Relaxed structures from a DFT study of interstitial Te inside the layer in free-standing monolayer 2H-WTe2

They can include metastable forms and reference structures, such as a clean host or a free molecule. Learned potentials proposed many of the starting structures, and made any amorphous part.

A slab (Te73W36, net moment 2 μB), relaxed in HSE06:
109
Lattice="21.1208 0 0 -10.5604 18.2912 0 0 0 20" pbc="T T F"
Te 8.351 17.014 7.694
Te -1.759 5.227 8.106
Te 1.772 5.287 8.103
Te -6.915 14.155 8.107
Te -5.097 17.183 8.103
Te 7.025 2.016 8.216
Te 10.559 2.042 8.207
Te 14.075 2.042 8.174
Te -0.029 2.276 8.215
Te 5.259 5.077 8.216
Te 8.793 5.076 8.203
Te 12.326 5.082 8.218
Te 15.859 5.089 8.217
Te 7.048 8.123 8.206
Te 10.564 8.133 8.219
Te 14.076 8.126 8.185
Te -3.531 8.158 8.208
Te -0.007 8.197 8.218
Te 3.537 8.173 8.19
Te -5.262 11.154 8.208
Te -1.749 11.185 8.174
Te 1.748 11.185 8.199
Te 5.258 11.158 8.207
Te 8.807 11.168 8.174
Te 12.337 11.188 8.216
Te 6.919 14.131 8.206
Te -3.466 14.187 8.217
Te 0 14.213 8.199
Te 3.454 14.188 8.166
Te -8.607 17.129 8.215
Te 5.137 17.217 8.206
Te -1.715 17.268 8.19
Te 1.731 17.265 8.207
Te 3.428 1.979 8.288
Te 17.634 1.967 8.326
Te 10.521 14.286 8.325
W 10.558 0.005 10.002
W 14.014 0.036 10.002
W 1.439 0.832 10
W 5.258 3.036 10.001
W 8.79 3.045 10.001
W 12.334 3.033 10.002
W 15.782 3.05 10.001
W -1.797 3.361 10.001
W 1.72 3.447 10.001
W -3.478 6.13 10.001
W 7.033 6.09 10.002
W 10.548 6.089 10.002
W 14.091 6.121 10.001
W 0.002 6.157 10.001
W 3.506 6.162 10.002
W 5.284 9.14 10.002
W 12.347 9.143 10.001
W 15.817 9.132 10.002
W -1.778 9.2 10.002
W 1.784 9.176 10.002
W 8.793 9.164 10.002
W 7.04 12.119 10.002
W 10.533 12.141 10.001
W -6.993 12.214 10.001
W -3.482 12.152 10.002
W -0.015 12.185 10.002
W 3.491 12.202 10.002
W -8.55 15.055 10.001
W -5.228 15.214 10.001
W -1.723 15.248 10.002
W 1.753 15.214 10.002
W 5.155 15.17 10.002
W 8.551 15.325 10.001
Te 9.672 17.781 9.999
W 6.986 18.031 10.001
W -6.717 18.056 10.001
W -3.472 18.247 10.001
Te 3.428 1.978 11.713
Te 17.634 1.967 11.676
Te 10.521 14.286 11.677
Te 7.025 2.016 11.787
Te 10.559 2.042 11.796
Te 14.076 2.042 11.829
Te -0.029 2.274 11.786
Te 5.259 5.076 11.787
Te 8.793 5.076 11.8
Te 12.326 5.082 11.785
Te 15.859 5.089 11.786
Te 7.048 8.123 11.797
Te 10.564 8.133 11.785
Te 14.076 8.126 11.818
Te -3.532 8.158 11.795
Te -0.007 8.196 11.785
Te 3.537 8.173 11.813
Te -5.262 11.154 11.794
Te -1.75 11.184 11.83
Te 1.748 11.185 11.805
Te 5.258 11.158 11.796
Te 8.807 11.168 11.83
Te 12.337 11.188 11.787
Te 6.92 14.131 11.797
Te -3.466 14.187 11.785
Te 0 14.213 11.805
Te 3.454 14.188 11.837
Te -8.608 17.13 11.786
Te 5.137 17.217 11.797
Te -1.715 17.268 11.813
Te 1.731 17.265 11.797
Te -1.759 5.226 11.896
Te 1.772 5.286 11.9
Te -6.915 14.155 11.896
Te -5.098 17.183 11.899
Te 8.354 17.016 12.306

A slab (Te73W36, charge -1, net moment 1 μB), relaxed in r2SCAN+rVV10:
109
Lattice="21.2283 0 0 -10.6142 18.3843 0 0 0 20" pbc="T T F"
Te 8.486 17.16 7.596
Te -1.77 5.239 8.116
Te 1.786 5.308 8.095
Te -6.968 14.236 8.117
Te -5.13 17.281 8.096
Te 7.062 2.031 8.21
Te 10.618 2.056 8.205
Te 14.156 2.055 8.192
Te -0.028 2.278 8.199
Te 5.288 5.106 8.21
Te 8.843 5.108 8.205
Te 12.398 5.117 8.214
Te 15.943 5.135 8.186
Te -3.541 8.2 8.208
Te -0.003 8.236 8.216
Te 3.56 8.22 8.197
Te 7.087 8.172 8.204
Te 10.628 8.183 8.215
Te 14.155 8.175 8.187
Te -5.287 11.223 8.209
Te -1.752 11.249 8.168
Te 5.285 11.222 8.177
Te 8.855 11.235 8.191
Te 12.416 11.242 8.182
Te 1.767 11.255 8.197
Te 6.993 14.21 8.194
Te -3.487 14.269 8.215
Te 0.013 14.292 8.197
Te 3.509 14.285 8.193
Te -8.663 17.228 8.198
Te 5.184 17.338 8.191
Te -1.72 17.362 8.197
Te 1.744 17.355 8.178
Te 3.452 1.996 8.287
Te 17.707 1.954 8.343
Te 10.543 14.357 8.344
W 10.637 0.004 10
W 14.06 0.017 10
W 1.444 0.839 10
W 5.288 3.057 9.999
W 8.835 3.061 9.999
W 12.393 3.063 10
W 15.863 3.13 10
W -1.794 3.347 10
W 1.725 3.461 9.999
W 7.067 6.126 9.999
W 10.613 6.129 9.999
W -3.508 6.155 10
W 0.011 6.18 9.999
W 3.522 6.187 9.999
W 14.183 6.154 10
W 1.789 9.233 9.999
W 5.32 9.216 10
W 8.846 9.206 10
W 12.419 9.212 10
W 15.908 9.187 10
W -1.78 9.255 9.999
W -3.492 12.223 10
W 7.043 12.169 10
W 10.643 12.171 10
W -7.046 12.272 10
W -0.01 12.254 10
W 3.536 12.25 10
W -8.616 15.166 10
W -5.261 15.306 9.999
W -1.729 15.323 10
W 1.76 15.326 10
W 5.254 15.294 10
W 8.554 15.486 10
Te 9.725 17.877 10
W 7.067 18.05 10
W -6.761 18.153 9.999
W -3.499 18.347 9.999
Te 3.452 1.996 11.711
Te 17.707 1.954 11.656
Te 10.543 14.357 11.655
Te 7.062 2.031 11.788
Te 10.617 2.056 11.795
Te 14.156 2.055 11.808
Te -0.028 2.279 11.8
Te 5.287 5.106 11.788
Te 8.843 5.108 11.794
Te 12.398 5.117 11.785
Te 15.943 5.135 11.814
Te -3.541 8.2 11.791
Te -0.003 8.236 11.783
Te 3.56 8.22 11.802
Te 7.087 8.171 11.795
Te 10.628 8.182 11.784
Te 14.155 8.175 11.812
Te -5.287 11.223 11.79
Te -1.752 11.248 11.831
Te 5.285 11.222 11.823
Te 8.855 11.235 11.808
Te 12.416 11.242 11.818
Te 1.767 11.255 11.803
Te 6.993 14.21 11.806
Te -3.487 14.269 11.784
Te 0.012 14.292 11.802
Te 3.509 14.285 11.807
Te -8.663 17.228 11.801
Te 5.184 17.338 11.809
Te -1.72 17.362 11.802
Te 1.743 17.355 11.822
Te -1.77 5.239 11.883
Te 1.786 5.308 11.904
Te -6.968 14.236 11.883
Te -5.13 17.281 11.902
Te 8.487 17.159 12.404

A slab (Te73W36, charge -1, net moment 3 μB), relaxed in r2SCAN+rVV10:
109
Lattice="21.2283 0 0 -10.6142 18.3843 0 0 0 20" pbc="T T F"
Te 8.485 17.153 7.596
Te -1.772 5.234 8.11
Te 1.782 5.296 8.092
Te -6.963 14.228 8.11
Te -5.132 17.274 8.092
Te 7.061 2.024 8.207
Te 10.616 2.05 8.202
Te 14.153 2.047 8.189
Te -0.036 2.263 8.2
Te 5.286 5.097 8.208
Te 8.841 5.101 8.202
Te 12.397 5.11 8.213
Te 15.94 5.129 8.181
Te -3.542 8.192 8.206
Te -0.004 8.227 8.213
Te 3.558 8.21 8.197
Te 7.086 8.164 8.202
Te 10.626 8.177 8.214
Te 14.153 8.168 8.186
Te -5.288 11.215 8.206
Te -1.753 11.24 8.168
Te 1.766 11.246 8.194
Te 5.284 11.214 8.178
Te 8.853 11.229 8.189
Te 12.414 11.236 8.181
Te 6.989 14.202 8.19
Te -3.487 14.261 8.212
Te 0.012 14.284 8.195
Te 3.508 14.278 8.195
Te -8.666 17.216 8.199
Te 1.742 17.348 8.177
Te 5.182 17.331 8.192
Te -1.722 17.355 8.198
Te 17.702 1.947 8.348
Te 3.448 1.987 8.287
Te 10.541 14.353 8.349
W 10.635 -0.001 9.998
W 14.056 0.012 10
W 1.444 0.828 9.998
W 5.288 3.049 9.997
W 8.833 3.054 9.997
W 12.392 3.055 9.998
W 15.855 3.128 9.999
W -1.799 3.35 9.998
W 1.717 3.452 9.997
W -3.51 6.146 9.997
W 7.065 6.118 9.997
W 10.611 6.123 9.997
W 14.182 6.147 9.998
W 0.009 6.172 9.997
W 3.52 6.173 9.997
W -1.78 9.244 9.997
W 1.786 9.225 9.998
W 5.32 9.205 9.998
W 8.844 9.2 9.998
W 12.418 9.205 9.998
W 15.907 9.18 9.997
W -3.495 12.216 9.997
W -0.009 12.247 9.998
W 3.533 12.24 9.999
W 7.042 12.165 10
W 10.639 12.162 9.999
W -7.044 12.266 9.998
W -8.608 15.147 9.998
W -5.259 15.3 9.997
W -1.729 15.313 9.998
W 1.756 15.319 9.999
W 5.256 15.286 10
W 8.542 15.477 10
Te 9.725 17.863 9.999
W 7.066 18.04 10
W -6.761 18.14 9.997
W -3.504 18.341 9.997
Te 17.703 1.948 11.65
Te 10.542 14.353 11.649
Te 3.449 1.987 11.707
Te 7.06 2.024 11.787
Te 14.152 2.049 11.809
Te 10.615 2.05 11.794
Te -0.036 2.264 11.797
Te 5.286 5.097 11.786
Te 8.841 5.101 11.792
Te 12.396 5.11 11.782
Te 15.94 5.13 11.815
Te -3.542 8.192 11.789
Te -0.005 8.227 11.782
Te 3.557 8.209 11.798
Te 7.086 8.163 11.794
Te 10.627 8.176 11.782
Te 14.154 8.169 11.809
Te -5.287 11.215 11.788
Te -1.754 11.24 11.827
Te 1.765 11.245 11.803
Te 5.283 11.212 11.82
Te 8.853 11.227 11.809
Te 12.416 11.235 11.815
Te 6.989 14.201 11.811
Te -3.487 14.261 11.783
Te 0.011 14.284 11.802
Te 3.506 14.277 11.804
Te -8.665 17.216 11.798
Te 1.74 17.348 11.821
Te 5.182 17.331 11.809
Te -1.723 17.355 11.798
Te -1.771 5.235 11.885
Te 1.782 5.296 11.903
Te -6.962 14.227 11.885
Te -5.131 17.274 11.903
Te 8.486 17.153 12.404

A slab (Te73W36, charge -1, net moment 3 μB), relaxed in HSE06:
109
Lattice="21.1208 0 0 -10.5604 18.2912 0 0 0 20" pbc="T T F"
Te 8.425 17.059 7.614
Te -1.767 5.216 8.116
Te 1.766 5.28 8.103
Te -6.927 14.153 8.116
Te -5.104 17.18 8.103
Te 7.02 2.013 8.215
Te 10.556 2.039 8.208
Te 14.072 2.036 8.196
Te -0.042 2.263 8.215
Te 5.254 5.072 8.215
Te 8.791 5.075 8.209
Te 12.329 5.084 8.22
Te 15.854 5.106 8.189
Te 7.044 8.121 8.208
Te 10.568 8.134 8.22
Te 14.077 8.127 8.19
Te -3.53 8.154 8.212
Te -0.01 8.193 8.216
Te 3.534 8.171 8.202
Te -5.264 11.156 8.212
Te -1.749 11.184 8.176
Te 1.751 11.189 8.2
Te 5.251 11.157 8.187
Te 8.8 11.168 8.195
Te 12.349 11.177 8.19
Te 6.94 14.129 8.193
Te -3.47 14.185 8.215
Te 0.005 14.212 8.201
Te 3.478 14.202 8.195
Te -8.621 17.123 8.214
Te 5.146 17.236 8.194
Te -1.716 17.266 8.202
Te 1.727 17.259 8.185
Te 3.421 1.975 8.295
Te 17.604 1.934 8.357
Te 10.477 14.278 8.356
W 10.573 -0.002 10.002
W 13.983 0.009 10.002
W 1.429 0.825 10
W 5.255 3.034 10.002
W 8.783 3.038 10.002
W 12.32 3.04 10.002
W 15.766 3.113 10.002
W -1.804 3.343 10.002
W 1.706 3.442 10.002
W -3.497 6.122 10.002
W 3.501 6.15 10.002
W 7.023 6.087 10.002
W 10.552 6.091 10.002
W 14.104 6.119 10.002
W 0.003 6.157 10.002
W 8.792 9.15 10.002
W 15.821 9.134 10.002
W -1.775 9.198 10.002
W 1.771 9.178 10.002
W 5.286 9.156 10.002
W 12.351 9.155 10.002
W 7.002 12.106 10.002
W 10.578 12.097 10.002
W -7.007 12.201 10.002
W -3.482 12.155 10.002
W -0.013 12.186 10.002
W 3.506 12.181 10.002
W -8.567 15.057 10.002
W -5.226 15.214 10.002
W -1.727 15.235 10.002
W 1.742 15.238 10.002
W 5.211 15.201 10.003
W 8.49 15.391 10.002
Te 9.665 17.773 9.997
W 7.015 17.948 10.003
W -6.727 18.047 10.002
W -3.484 18.249 10.002
Te 17.604 1.935 11.648
Te 10.478 14.277 11.648
Te 3.421 1.974 11.709
Te 7.019 2.013 11.789
Te 10.555 2.039 11.796
Te 14.072 2.036 11.809
Te -0.042 2.261 11.788
Te 5.254 5.072 11.789
Te 8.791 5.075 11.795
Te 12.329 5.084 11.784
Te 15.854 5.107 11.815
Te 7.044 8.121 11.796
Te 10.568 8.134 11.784
Te 14.077 8.128 11.814
Te -3.53 8.154 11.792
Te -0.01 8.193 11.788
Te 3.534 8.171 11.802
Te -5.264 11.156 11.792
Te -1.749 11.184 11.828
Te 1.75 11.189 11.804
Te 5.251 11.157 11.818
Te 8.8 11.168 11.81
Te 12.349 11.177 11.814
Te 6.94 14.129 11.812
Te -3.47 14.186 11.789
Te 0.005 14.212 11.804
Te 3.478 14.202 11.809
Te -8.623 17.124 11.788
Te 5.146 17.236 11.811
Te -1.717 17.266 11.802
Te 1.727 17.259 11.819
Te -1.767 5.216 11.888
Te 1.766 5.28 11.902
Te -6.927 14.153 11.888
Te -5.105 17.18 11.901
Te 8.432 17.063 12.386

A slab (Te73W36, charge -2), relaxed in r2SCAN+rVV10:
109
Lattice="21.2283 0 0 -10.6142 18.3843 0 0 0 20" pbc="T T F"
Te 8.562 17.201 7.539
Te -1.781 5.215 8.118
Te 1.788 5.301 8.091
Te -6.982 14.23 8.116
Te -5.123 17.278 8.09
Te 7.058 2.018 8.213
Te 10.616 2.047 8.213
Te 14.147 2.054 8.186
Te -0.027 2.269 8.199
Te 5.28 5.099 8.214
Te 8.838 5.1 8.199
Te 12.396 5.117 8.216
Te 15.939 5.127 8.187
Te -3.538 8.193 8.212
Te -0.005 8.221 8.231
Te 3.561 8.221 8.193
Te 7.084 8.167 8.211
Te 10.631 8.175 8.216
Te 14.157 8.172 8.179
Te -5.283 11.219 8.212
Te -1.743 11.246 8.15
Te 5.287 11.223 8.161
Te 8.855 11.224 8.188
Te 12.412 11.239 8.188
Te 1.774 11.258 8.198
Te 7.021 14.202 8.191
Te -3.493 14.265 8.231
Te 0.026 14.287 8.2
Te 3.538 14.296 8.204
Te -8.653 17.221 8.199
Te 1.75 17.346 8.157
Te -1.71 17.353 8.193
Te 5.195 17.362 8.198
Te 3.453 1.991 8.283
Te 17.696 1.933 8.353
Te 10.527 14.361 8.352
W 14.021 0.028 9.999
W 1.447 0.83 9.998
W 5.279 3.044 9.998
W 8.827 3.06 9.998
W 12.399 3.064 9.998
W 15.845 3.127 9.999
W -1.786 3.314 9.999
W 1.738 3.451 9.998
W -3.505 6.142 9.998
W -0.001 6.141 9.998
W 7.067 6.112 9.998
W 10.604 6.121 9.998
W 3.51 6.195 9.998
W 14.185 6.161 9.998
W 1.8 9.233 9.998
W 5.314 9.228 9.998
W 8.853 9.202 9.998
W 12.429 9.201 9.998
W 15.902 9.177 9.998
W -1.784 9.27 9.998
W 7.039 12.136 9.999
W -3.473 12.199 9.998
W -0.013 12.244 9.998
W 3.554 12.244 9.998
W 10.633 12.163 9.998
W -7.042 12.275 9.998
W -8.629 15.174 9.999
W -5.291 15.309 9.998
W -1.715 15.322 9.998
W 1.771 15.338 9.998
W 5.295 15.308 9.999
W 8.526 15.525 9.999
Te 9.733 17.868 10
W 7.103 18.002 9.999
W -6.75 18.16 9.998
W -3.489 18.322 9.998
W 0.04 18.365 9.998
Te 17.696 1.933 11.645
Te 10.527 14.361 11.646
Te 3.454 1.991 11.713
Te 7.058 2.018 11.783
Te 10.616 2.048 11.783
Te 14.146 2.055 11.811
Te -0.026 2.27 11.799
Te 5.28 5.099 11.782
Te 8.838 5.1 11.797
Te 12.395 5.117 11.78
Te 15.939 5.127 11.81
Te -3.538 8.194 11.784
Te -0.005 8.221 11.765
Te 3.561 8.221 11.803
Te 7.084 8.166 11.785
Te 10.631 8.175 11.78
Te 14.157 8.172 11.817
Te -5.283 11.219 11.784
Te -1.743 11.246 11.845
Te 5.286 11.223 11.836
Te 8.855 11.224 11.808
Te 12.412 11.239 11.808
Te 1.774 11.257 11.798
Te 7.02 14.202 11.807
Te -3.493 14.265 11.765
Te 0.025 14.286 11.796
Te 3.537 14.295 11.794
Te -8.652 17.221 11.797
Te 1.749 17.346 11.84
Te -1.71 17.353 11.803
Te 5.195 17.362 11.8
Te -1.78 5.215 11.879
Te 1.788 5.301 11.905
Te -6.981 14.229 11.881
Te -5.123 17.278 11.906
Te 8.563 17.202 12.461

A slab (Te73W36, charge -2, net moment 2 μB), relaxed in r2SCAN+rVV10:
109
Lattice="21.2283 0 0 -10.6142 18.3843 0 0 0 20" pbc="T T F"
Te 8.54 17.195 7.541
Te -1.78 5.236 8.117
Te 1.775 5.301 8.09
Te -6.975 14.232 8.118
Te -5.141 17.277 8.091
Te 7.054 2.027 8.21
Te 10.61 2.054 8.21
Te 14.144 2.057 8.196
Te -0.044 2.265 8.199
Te 5.28 5.102 8.21
Te 8.836 5.105 8.2
Te 12.395 5.12 8.218
Te 15.934 5.137 8.168
Te -3.545 8.196 8.211
Te -0.008 8.234 8.214
Te 3.556 8.218 8.208
Te 7.08 8.167 8.208
Te 10.628 8.18 8.218
Te 14.153 8.175 8.187
Te -5.294 11.223 8.212
Te -1.755 11.248 8.169
Te 5.278 11.222 8.156
Te 8.85 11.225 8.195
Te 12.411 11.236 8.169
Te 1.767 11.26 8.197
Te 7.012 14.199 8.191
Te -3.492 14.268 8.214
Te 0.016 14.293 8.198
Te 3.527 14.297 8.213
Te -8.681 17.22 8.2
Te -1.724 17.362 8.208
Te 1.741 17.35 8.155
Te 5.186 17.362 8.192
Te 3.442 1.991 8.292
Te 17.681 1.937 8.366
Te 10.513 14.349 8.366
W 14.016 0.019 10
W 1.435 0.835 9.999
W 5.284 3.055 9.998
W 8.821 3.064 9.999
W 12.388 3.066 9.999
W 15.836 3.16 9.999
W -1.802 3.347 9.998
W 1.708 3.46 9.998
W -3.528 6.145 9.998
W 7.062 6.114 9.999
W 10.602 6.125 9.999
W 0.008 6.178 9.998
W 3.511 6.171 9.998
W 14.192 6.156 9.998
W 1.778 9.236 9.998
W 5.318 9.235 9.999
W 8.844 9.2 9.999
W 12.424 9.219 9.999
W 15.904 9.186 9.998
W -1.781 9.253 9.998
W 7.022 12.133 10
W 10.65 12.141 10
W -3.495 12.224 9.998
W 3.548 12.235 9.999
W -7.063 12.263 9.999
W -0.011 12.254 9.999
W -8.623 15.155 9.999
W -5.264 15.308 9.999
W -1.732 15.313 9.999
W 1.752 15.347 9.999
W 5.293 15.314 9.999
W 8.514 15.526 9.999
Te 9.721 17.872 9.998
W 7.086 17.999 9.999
W -6.771 18.14 9.999
W -3.519 18.346 9.999
W 0.04 18.376 9.999
Te 17.681 1.937 11.632
Te 10.513 14.35 11.633
Te 3.442 1.992 11.705
Te 7.053 2.028 11.787
Te 10.61 2.054 11.788
Te 14.143 2.058 11.803
Te -0.045 2.265 11.799
Te 5.279 5.102 11.787
Te 8.836 5.106 11.797
Te 12.395 5.12 11.779
Te 15.934 5.138 11.829
Te -3.545 8.196 11.785
Te -0.009 8.233 11.782
Te 3.555 8.217 11.789
Te 7.08 8.166 11.789
Te 10.628 8.179 11.779
Te 14.153 8.175 11.81
Te -5.294 11.223 11.785
Te -1.756 11.248 11.828
Te 5.277 11.222 11.843
Te 8.85 11.224 11.804
Te 12.412 11.236 11.829
Te 1.767 11.259 11.8
Te 7.012 14.199 11.809
Te -3.492 14.267 11.784
Te 0.015 14.292 11.8
Te 3.527 14.297 11.786
Te -8.681 17.22 11.799
Te -1.724 17.362 11.789
Te 1.74 17.35 11.844
Te 5.186 17.362 11.808
Te -1.78 5.236 11.879
Te 1.775 5.301 11.906
Te -6.975 14.231 11.88
Te -5.141 17.277 11.906
Te 8.542 17.195 12.459

A slab (Te73W36, charge -2, net moment 4 μB), relaxed in r2SCAN+rVV10:
109
Lattice="21.2283 0 0 -10.6142 18.3843 0 0 0 20" pbc="T T F"
Te 8.494 17.162 7.591
Te -1.784 5.24 8.104
Te 1.759 5.308 8.081
Te -6.969 14.22 8.104
Te -5.139 17.254 8.081
Te 7.043 1.994 8.229
Te 10.602 2.044 8.204
Te 14.144 2.048 8.187
Te -0.039 2.279 8.215
Te 5.247 5.103 8.229
Te 8.814 5.09 8.2
Te 12.379 5.104 8.221
Te 15.929 5.128 8.185
Te -3.554 8.192 8.209
Te -0.01 8.233 8.229
Te 3.545 8.225 8.188
Te 7.071 8.16 8.204
Te 10.609 8.169 8.221
Te 14.14 8.165 8.188
Te -5.297 11.212 8.209
Te -1.758 11.242 8.167
Te 5.28 11.218 8.187
Te 8.844 11.226 8.187
Te 12.404 11.232 8.186
Te 1.761 11.256 8.193
Te 6.995 14.207 8.193
Te -3.49 14.26 8.229
Te 0.014 14.282 8.193
Te 3.511 14.284 8.192
Te -8.661 17.211 8.215
Te -1.719 17.343 8.188
Te 1.74 17.348 8.186
Te 5.187 17.339 8.193
Te 3.427 1.979 8.289
Te 17.698 1.951 8.349
Te 10.538 14.353 8.35
W 14.06 0.017 10
W 1.446 0.835 10
W 5.269 3.043 9.999
W 12.382 3.044 9.999
W 8.827 3.05 9.999
W 15.843 3.123 9.999
W -1.816 3.371 9.999
W 1.721 3.483 10
W -3.519 6.145 9.999
W 7.054 6.12 9.999
W 10.582 6.11 9.999
W 14.17 6.145 9.999
W -0.009 6.161 9.999
W 3.455 6.214 9.999
W 1.796 9.243 9.999
W 5.305 9.203 9.999
W 8.826 9.202 10
W 12.406 9.201 9.999
W 15.895 9.178 9.999
W -1.796 9.253 9.999
W -3.5 12.203 9.999
W -0.015 12.248 9.999
W 7.044 12.169 10
W 10.625 12.16 10
W -7.052 12.265 9.999
W 3.525 12.253 9.999
W -8.604 15.128 10
W -5.283 15.297 9.999
W -1.712 15.319 9.999
W 1.76 15.311 9.999
W 5.257 15.291 9.999
W 8.547 15.488 9.999
Te 9.732 17.875 10
W 7.072 18.045 9.999
W -6.738 18.134 9.999
W -3.506 18.271 9.999
W 0.007 18.378 9.999
Te 10.538 14.353 11.649
Te 3.427 1.979 11.71
Te 17.698 1.951 11.65
Te 7.043 1.994 11.769
Te 10.602 2.044 11.795
Te 14.144 2.048 11.812
Te -0.039 2.28 11.784
Te 5.248 5.103 11.769
Te 8.814 5.09 11.799
Te 12.379 5.104 11.778
Te 15.929 5.128 11.813
Te -3.554 8.192 11.789
Te -0.01 8.233 11.77
Te 3.545 8.225 11.811
Te 7.071 8.16 11.795
Te 10.609 8.169 11.778
Te 14.14 8.165 11.811
Te -5.297 11.212 11.789
Te -1.758 11.242 11.832
Te 5.279 11.218 11.813
Te 8.844 11.226 11.812
Te 12.404 11.232 11.813
Te 1.761 11.256 11.805
Te 6.995 14.207 11.806
Te -3.49 14.26 11.769
Te 0.014 14.282 11.805
Te 3.511 14.284 11.807
Te -8.66 17.211 11.785
Te -1.719 17.343 11.811
Te 1.74 17.348 11.812
Te 5.187 17.339 11.806
Te -1.785 5.24 11.895
Te 1.759 5.308 11.918
Te -6.969 14.22 11.895
Te -5.138 17.254 11.917
Te 8.494 17.162 12.409

A slab (Te73W36, charge -2, net moment 2 μB), relaxed in HSE06:
109
Lattice="21.1208 0 0 -10.5604 18.2912 0 0 0 20" pbc="T T F"
Te 8.494 17.1 7.554
Te -1.775 5.208 8.122
Te 1.759 5.277 8.101
Te -6.937 14.151 8.122
Te -5.11 17.177 8.102
Te 7.013 2.011 8.215
Te 10.548 2.036 8.215
Te 14.055 2.043 8.197
Te -0.052 2.253 8.215
Te 5.247 5.069 8.216
Te 8.786 5.073 8.208
Te 12.325 5.089 8.223
Te 15.847 5.106 8.181
Te 7.037 8.118 8.215
Te 10.569 8.13 8.223
Te 14.077 8.128 8.19
Te -3.533 8.151 8.216
Te -0.013 8.192 8.216
Te 3.531 8.172 8.21
Te -5.269 11.157 8.216
Te -1.75 11.184 8.178
Te 1.755 11.195 8.204
Te 5.247 11.159 8.166
Te 8.796 11.153 8.198
Te 12.344 11.173 8.181
Te 6.97 14.12 8.197
Te -3.472 14.184 8.215
Te 0.012 14.214 8.204
Te 3.503 14.218 8.213
Te -8.633 17.12 8.214
Te -1.718 17.264 8.21
Te 1.726 17.256 8.165
Te 5.151 17.269 8.2
Te 3.415 1.972 8.298
Te 17.578 1.914 8.375
Te 10.446 14.268 8.376
W 13.934 0.024 10.003
W 1.426 0.823 10
W 5.252 3.032 10.002
W 8.77 3.04 10.002
W 12.314 3.046 10.003
W 15.737 3.13 10.002
W -1.811 3.331 10.002
W 1.696 3.441 10.002
W -3.511 6.115 10.002
W 3.494 6.142 10.002
W 7.017 6.076 10.003
W 10.543 6.088 10.003
W 14.11 6.124 10.002
W 0.001 6.157 10.002
W 8.794 9.142 10.003
W 15.818 9.133 10.002
W -1.775 9.197 10.002
W 1.763 9.181 10.003
W 5.281 9.176 10.003
W 12.358 9.159 10.003
W 6.988 12.061 10.003
W 10.578 12.066 10.003
W -7.02 12.195 10.002
W -3.483 12.156 10.003
W -0.012 12.187 10.003
W 3.523 12.172 10.003
W -8.581 15.058 10.002
W -5.226 15.214 10.002
W -1.729 15.228 10.003
W 5.25 15.224 10.003
W 1.742 15.258 10.003
W 8.459 15.445 10.003
Te 9.67 17.774 9.998
W 7.048 17.896 10.002
W -6.732 18.041 10.002
W -3.494 18.248 10.002
W 0.027 18.277 10.003
Te 17.578 1.914 11.629
Te 10.446 14.268 11.629
Te 3.415 1.972 11.705
Te 7.013 2.011 11.789
Te 10.548 2.036 11.79
Te 14.056 2.043 11.808
Te -0.051 2.252 11.788
Te 5.247 5.069 11.789
Te 8.786 5.073 11.797
Te 12.325 5.089 11.782
Te 15.847 5.106 11.824
Te 7.037 8.118 11.791
Te 10.569 8.13 11.782
Te 14.077 8.128 11.815
Te -3.533 8.15 11.789
Te -0.013 8.192 11.789
Te 3.531 8.172 11.795
Te -5.269 11.157 11.789
Te -1.75 11.184 11.827
Te 1.755 11.195 11.802
Te 5.247 11.159 11.84
Te 8.796 11.153 11.808
Te 12.345 11.173 11.824
Te 6.97 14.12 11.809
Te -3.473 14.184 11.79
Te 0.012 14.214 11.801
Te 3.503 14.218 11.793
Te -8.635 17.122 11.789
Te -1.718 17.265 11.795
Te 1.725 17.256 11.841
Te 5.151 17.269 11.806
Te -1.775 5.208 11.882
Te 1.759 5.277 11.903
Te -6.937 14.151 11.882
Te -5.111 17.177 11.902
Te 8.499 17.104 12.446
